Relaxed structures from a DFT study of a Si dangling bond (backed by two C and one N) near the interface of nitrided SiO2 on 4H-SiC(11-20)

They can include metastable forms and reference structures, such as a clean host or a free molecule. Learned potentials proposed many of the starting structures, and made any amorphous part.

A reaction's end (C68H5N12O60Si107, charge +1), relaxed in HSE06:
252
Lattice="10.6618 0 0 0 10.0772 0 0.2082 1.0451 27.3764" pbc="T T T"
Si 2.628 0.141 0.614
C 2.704 2.127 0.555
Si 8.012 0.408 0.733
Si 9.922 5.389 0.697
Si 6.198 7.815 0.727
C 6.303 9.692 0.709
Si 6.255 2.859 0.796
Si 4.588 5.293 0.794
Si 0.934 7.834 0.776
N 7.841 2.16 0.924
Si 1.06 2.922 0.861
N 0.87 4.625 0.859
N 6.204 4.606 0.913
N 4.625 7.038 0.927
N 10.011 7.125 0.913
N 0.997 9.598 0.862
C 0.02 2.115 2.127
C 8.927 4.668 2.136
C 3.615 9.661 2.136
Si 0.072 0.212 2.188
Si 5.377 0.259 2.21
Si 3.594 2.755 2.239
Si 8.88 2.786 2.196
C 3.578 4.644 2.232
Si 1.827 5.292 2.236
Si 7.153 5.288 2.215
C 1.872 7.158 2.227
C 7.203 7.172 2.165
Si 3.649 7.753 2.224
Si 8.976 7.796 2.196
C 8.958 9.701 2.16
C 5.34 2.143 2.252
Si 2.718 0.215 3.724
Si 8.063 0.245 3.745
C 2.686 2.118 3.734
Si 9.813 5.288 3.742
Si 6.296 7.799 3.746
C 0.935 9.688 3.748
C 6.282 9.692 3.734
C 8.057 2.15 3.758
Si 0.921 2.759 3.762
Si 6.264 2.768 3.778
C 0.928 4.647 3.752
C 6.28 4.661 3.767
Si 4.494 5.28 3.781
C 4.515 7.177 3.776
C 9.828 7.186 3.756
Si 0.953 7.794 3.769
Si 0.053 0.236 5.295
Si 5.39 0.239 5.282
C 5.375 2.134 5.292
C 10.701 2.131 5.278
Si 3.598 2.753 5.293
Si 8.928 2.764 5.302
C 3.599 4.642 5.295
C 8.934 4.652 5.277
Si 1.825 5.277 5.301
Si 7.159 5.286 5.303
C 1.839 7.172 5.29
C 7.173 7.178 5.28
Si 3.617 7.798 5.303
Si 8.945 7.801 5.297
C 3.61 9.687 5.267
C 8.94 9.69 5.279
C 2.709 2.133 6.821
C 8.041 2.137 6.829
Si 0.936 2.758 6.828
Si 6.265 2.762 6.832
C 0.936 4.645 6.823
C 6.269 4.65 6.827
Si 4.493 5.279 6.835
Si 9.826 5.282 6.825
C 4.501 7.174 6.83
C 9.834 7.175 6.821
Si 0.946 7.797 6.829
Si 6.277 7.8 6.821
C 0.943 9.686 6.827
C 6.273 9.688 6.812
Si 2.718 10.317 6.822
Si 8.049 10.32 6.826
C 1.838 7.172 8.349
C 7.169 7.175 8.343
C 5.374 2.137 8.352
C 10.707 2.132 8.354
Si 3.6 2.759 8.37
Si 8.932 2.758 8.371
C 3.602 4.648 8.359
C 8.934 4.647 8.354
Si 1.827 5.278 8.364
Si 7.161 5.283 8.364
Si 3.612 7.799 8.369
Si 8.944 7.798 8.358
C 3.606 9.688 8.355
C 8.941 9.687 8.354
Si 5.383 10.32 8.353
Si 10.716 10.316 8.375
C 2.707 2.134 9.907
C 8.038 2.135 9.903
Si 0.929 2.753 9.901
Si 6.262 2.763 9.889
C 0.934 4.642 9.889
C 6.27 4.651 9.891
Si 4.496 5.281 9.896
Si 9.821 5.274 9.898
C 4.509 7.177 9.897
C 9.838 7.169 9.88
Si 0.953 7.794 9.888
Si 6.284 7.801 9.882
C 0.945 9.684 9.916
C 6.276 9.688 9.874
Si 2.72 10.316 9.907
Si 8.052 10.318 9.898
C 5.377 2.147 11.412
C 10.699 2.127 11.429
C 8.92 4.639 11.435
C 3.616 4.656 11.424
Si 1.831 5.267 11.422
Si 7.149 5.285 11.432
C 1.85 7.173 11.401
C 7.178 7.181 11.402
Si 3.63 7.798 11.444
Si 8.963 7.799 11.417
C 3.61 9.695 11.445
C 8.939 9.69 11.431
Si 5.396 10.323 11.409
Si 8.916 2.745 11.457
Si 3.589 2.764 11.452
Si 10.715 10.307 11.472
Si 9.842 5.283 12.946
C 9.891 7.169 12.939
C 6.294 9.692 12.941
C 2.662 2.143 13.026
C 8.016 2.126 13.027
Si 0.886 2.718 12.998
Si 6.247 2.77 12.968
C 0.927 4.622 12.96
C 6.263 4.66 13.003
Si 4.478 5.289 12.986
C 4.554 7.171 13.002
Si 0.996 7.788 12.957
Si 6.32 7.796 12.962
Si 2.704 10.337 12.993
Si 8.07 10.298 13.001
C 0.95 9.676 13.065
N 5.217 2.14 14.235
N 2.016 7.103 14.213
N 10.569 2.001 14.303
N 3.486 4.624 14.291
N 7.328 7.136 14.25
N 9.011 9.576 14.329
Si 1.88 5.371 14.39
Si 7.242 5.381 14.449
Si 8.937 7.815 14.415
Si 5.345 10.457 14.359
Si 8.991 2.766 14.52
Si 3.64 2.874 14.456
C 8.998 4.669 14.53
Si 3.586 7.822 14.465
C 3.648 9.687 14.465
Si 10.596 10.329 14.553
H 3.139 10.043 15.37
O 6.337 10.12 15.577
O 0.916 5.16 15.704
O 9.643 7.112 15.722
H 8.414 2.271 15.787
O 6.46 4.941 15.79
Si 9.981 5.506 15.898
O 4.163 7.324 15.896
O 3.148 2.526 15.983
O 0.438 9.903 16.07
O 4.154 4.681 17.107
Si 5.733 5.054 17.209
Si 6.374 10.013 17.159
Si 3.336 3.323 17.4
O 9.551 5.076 17.396
Si 4.622 7.594 17.418
O 5.112 9.12 17.61
O 7.741 9.322 17.601
O 5.826 6.567 17.749
Si 0.525 9.968 17.704
O 6.403 1.408 17.771
O 0.405 1.438 18.116
O 1.904 3.572 18.074
O 6.406 4.002 18.225
O 1.934 9.413 18.27
O 4.221 2.511 18.495
O 3.419 7.328 18.459
O 10.06 9.158 18.552
Si 5.827 2.573 18.697
Si 0.94 2.662 18.998
Si 9.873 5.02 18.974
Si 8.514 9.286 19.008
O 0.441 6.019 19.332
Si 2.734 8.493 19.338
O 10.309 3.53 19.416
O 7.904 8.028 19.814
O 8.618 5.491 19.894
O 8.253 10.591 19.942
O 3.926 9.302 20.067
O 6.305 2.345 20.208
O 1.788 2.169 20.282
O 1.788 7.887 20.508
Si 0.668 6.764 20.75
Si 8.44 6.855 20.765
Si 7.194 1.216 20.947
O 9.908 7.367 21.251
O 6.127 10.169 21.448
Si 4.55 9.784 21.466
Si 2.336 1.834 21.741
O 3.721 1.035 21.838
O 1.05 5.698 21.922
O 7.472 6.614 22.031
O 8.041 1.969 22.114
O 1.165 0.985 22.486
O 4.314 8.601 22.544
O 2.643 3.164 22.628
O 9.673 4.122 22.663
Si 8.316 3.275 23.029
O 6.996 4.219 22.959
Si 0.179 5.151 23.169
Si 6.844 5.8 23.288
O 5.314 6.319 23.563
Si 4.947 7.894 23.838
O 10.201 6.361 24.002
O 6.399 8.538 24.077
Si 1.021 10.842 24.074
Si 2.315 3.382 24.186
O 1.179 4.515 24.274
O 1.905 9.59 24.536
O 10.139 10.714 24.466
O 8.582 2.775 24.559
O 7.699 5.987 24.668
O 1.647 2.059 24.836
O 3.587 3.753 25.099
Si 9.101 6.655 25.12
O 4.01 8.229 25.136
O 8.891 8.251 25.09
O 7.566 10.512 25.074
Si 8.891 1.331 25.197
Si 7.433 8.921 25.223
Si 2.85 9.167 25.769
H 0.37 3.94 26.443
Si 4.047 4.013 26.613
O 9.558 6.096 26.585
O 6.904 8.387 26.646
O 3.384 10.485 26.628
O 9.185 1.387 26.787
H 10.749 3.319 26.806
O 5.58 3.478 26.848
O 1.889 8.366 26.803
O 4.101 5.628 26.866
H 5.972 11.078 27.194
